Relaxed surfaces of TeSe2O6 (P21/c)

Miller indices refer to the conventional cell with roughly a = 4.8 Å, b = 8.9 Å, c = 6.8 Å, beta = 106.9°. A slab's termination, or an adsorbate's site, needn't be the most stable one. Unless it was free, the lattice is the bulk crystal's, which may come from another functional.

A (10-2) slab (36 O, 12 Se and 6 Te atoms), relaxed in RPBE with the first 36 atoms held:
54
Lattice="9.1714 0 0 0 10.1586 0 0 0 24.7243" pbc="T T F"
O 0.395 3.996 5.978
O 4.191 9.075 5.978
O 2.891 3.949 7.087
O 1.695 9.028 7.087
O 1.47 1.709 7.16
O 3.115 6.788 7.16
Se 1.133 3.584 7.363
Se 3.452 8.663 7.363
Te 0.242 0.24 7.547
Te 4.344 5.319 7.547
Se 6.206 1.903 7.813
Se 7.551 6.983 7.813
O 7.933 1.72 8.213
O 6.029 3.528 8.218
O 5.824 6.8 8.213
O 7.728 8.608 8.218
O 5.401 1.031 9.124
O 8.357 6.11 9.124
O 0.675 0.35 9.532
O 3.91 5.43 9.532
O 3.197 2.949 10.423
O 1.389 8.028 10.423
O 1.456 4.894 10.568
O 3.13 9.973 10.568
Se 3.158 4.633 10.877
Se 1.428 9.712 10.877
Te 4.586 1.372 11.112
Te 0 6.451 11.112
Se 7.743 3.189 11.348
Se 6.014 8.268 11.348
O 6.042 2.928 11.656
O 7.715 8.007 11.656
O 7.783 4.874 11.802
O 5.974 9.953 11.802
O 8.496 2.393 12.693
O 5.261 7.472 12.693
O 3.778 1.71 13.101
O 0.81 6.788 13.104
O 1.245 1.018 14.005
O 1.446 4.29 14.001
O 3.344 6.104 14.005
O 3.147 9.367 13.996
Se 2.967 0.834 14.408
Se 1.619 5.915 14.41
Te 8.931 2.509 14.676
Te 4.822 7.587 14.674
Se 5.726 4.248 14.864
Se 8.03 9.324 14.86
O 7.699 1.041 15.063
O 7.488 3.881 15.138
O 6.059 6.118 15.056
O 6.27 8.964 15.133
O 8.765 8.91 16.245
O 4.994 3.839 16.254

A (10-2) slab with CO added as an adsorbate (1 C, 37 O, 12 Se and 6 Te atoms), relaxed in r2SCAN with the first 18 atoms held:
56
Lattice="8.9007 0 0 0 10.0818 0 0 0 23.276" pbc="T T F"
O 0.282 3.889 5.865
O 4.17 8.982 5.869
O 2.72 4.045 6.927
O 1.72 9.043 6.948
O 3.025 6.816 7.012
O 1.485 1.761 7.056
Te 0.26 0.275 7.196
Se 5.963 1.984 7.222
Se 1.032 3.556 7.238
Te 4.237 5.305 7.203
Se 7.402 7.015 7.233
Se 3.441 8.594 7.24
O 7.591 1.708 7.747
O 5.781 3.539 7.836
O 5.777 6.719 7.782
O 7.581 8.56 7.844
O 5.07 1.021 8.34
O 8.313 6.056 8.346
O 0.437 0.38 9.149
O 4.096 5.418 9.159
O 0.869 7.911 9.483
O 1.495 5.248 9.641
O 2.913 3.164 10.005
O 2.736 9.498 10.176
Se 7.171 3.171 10.288
Te 8.888 6.387 10.291
Te 4.285 1.286 10.406
Se 3.004 4.765 10.381
Se 1.111 9.403 10.393
Se 5.634 8.263 10.476
O 6.932 4.714 10.726
O 7.21 7.965 10.894
O 5.612 9.944 10.945
O 5.679 2.533 10.986
O 8.341 2.522 11.506
O 4.713 7.537 11.787
O 1.159 7.199 11.964
O 3.868 1.538 12.408
O 1.164 4.697 12.584
O 1.267 1.038 12.797
O 2.986 9.224 13.238
Se 1.446 6.17 13.328
Te 8.627 2.635 13.418
O 3.18 6.152 13.369
Se 2.788 0.775 13.544
Se 7.813 9.467 13.483
Se 5.497 4.374 13.617
O 7.414 1.183 13.777
O 7.253 3.971 13.812
Te 4.658 7.64 13.753
O 5.915 6.139 13.853
O 6.153 8.994 13.853
O 8.634 9.038 14.795
O 4.856 3.92 15.01
C 0.549 1.34 16.452
O 0.466 0.842 17.457
